Relaxed point defects in ZnP12Si5Ga2Cu3As (P1)

Each is one defect in a periodic cell, named by the atoms that it adds and removes. Nearby atoms may have rearranged, and its site needn't be the most stable one. Unless it was free, the lattice is the bulk crystal's, which may come from another functional.

One Cu vacancy (As4Cu11Ga8P48Si20Zn4), relaxed in r2SCAN:
95
Lattice="10.6515 -0.0002 0.0134 -15.9771 -10.6271 -0.0219 23.9451 2.6527 -15.6216" pbc="T T T"
Zn 13.257 -7.964 -15.613
P 9.482 -6.637 -14.273
P 14.676 -6.597 -14.327
As 17.246 -3.995 -14.292
As 22.557 -3.979 -14.296
P 19.993 -1.258 -14.314
P 25.341 -1.28 -14.319
As 22.575 1.333 -14.287
As 27.711 1.426 -14.134
Si 18.701 -5.369 -13.053
Cu 5.253 -7.891 -12.988
Si 13.321 -5.348 -13.012
Cu 15.911 -2.576 -12.973
Cu 21.215 -2.573 -12.972
Si 18.627 0.041 -13.047
Si 24.013 -0.004 -12.991
P 12.032 -6.788 -11.854
P 6.74 -6.704 -11.781
P 9.262 -3.95 -11.776
P 14.588 -3.935 -11.767
P 17.388 -1.371 -11.771
P 22.705 -1.391 -11.763
P 25.277 1.445 -11.82
P 19.918 1.378 -11.747
Ga 10.679 -5.375 -10.494
Ga 5.339 -5.32 -10.452
Ga 15.965 0.034 -10.473
Si 2.655 -7.959 -10.432
Si 7.994 -8.022 -10.43
Si 13.306 -2.675 -10.4
Si 18.634 -2.673 -10.403
Ga 21.312 -0.008 -10.425
P 3.96 -6.687 -9.079
P 9.277 -6.698 -9.089
P 6.693 -3.953 -9.063
P 12.01 -3.979 -9.077
P 14.608 -1.362 -9.081
P 19.932 -1.381 -9.06
P 17.348 1.363 -9.06
P 22.67 1.355 -9.037
Si -0.008 -7.98 -7.835
Si 5.318 -7.98 -7.818
Cu 2.659 -5.328 -7.821
Cu 7.989 -5.334 -7.82
Si 10.643 -2.68 -7.822
Si 15.965 -2.656 -7.813
Cu 13.312 -0.018 -7.8
Cu 18.636 -0.011 -7.805
P -1.299 -9.345 -6.566
P 4.022 -9.348 -6.559
P 1.284 -6.617 -6.566
P 6.612 -6.614 -6.557
P 4.022 -4.027 -6.563
P 9.349 -4.038 -6.554
P 6.61 -1.296 -6.56
P 11.93 -1.309 -6.552
Ga -2.677 -7.985 -5.191
Ga 2.648 -7.985 -5.185
Si -0.009 -5.325 -5.227
Si 5.315 -5.319 -5.224
Ga 2.649 -2.669 -5.183
Ga 7.975 -2.668 -5.183
Si 10.636 -0.014 -5.21
Si 15.969 -0.008 -5.203
P -4.065 -9.378 -3.851
P -1.287 -6.59 -3.858
P 4.039 -6.59 -3.856
P 4.038 -1.274 -3.85
P 1.264 -9.373 -3.837
P 1.261 -4.061 -3.842
P 6.586 -4.053 -3.841
P 9.355 -1.278 -3.836
Cu -5.349 -7.984 -2.613
Cu -0.027 -7.985 -2.602
Si -2.677 -5.327 -2.599
Si 2.655 -5.33 -2.585
Cu -0.018 -2.664 -2.604
Cu 5.307 -2.66 -2.594
Si 7.97 -0.018 -2.557
Si 13.304 -0.018 -2.563
P -12.063 -9.238 -1.352
P -3.964 -6.712 -1.365
P 1.365 -6.721 -1.352
P -1.415 -3.92 -1.352
P -6.72 -9.248 -1.34
P 3.915 -3.92 -1.341
P 1.367 -1.409 -1.342
P 6.662 -1.392 -1.309
Zn -5.285 -5.261 -0.072
Zn 0.042 -5.262 -0.061
Zn -5.229 -10.554 -0.023
P -8.017 -7.992 -0.046
P -2.716 -7.991 -0.032
P -2.696 -2.665 -0.037
P 2.659 -2.652 -0.01
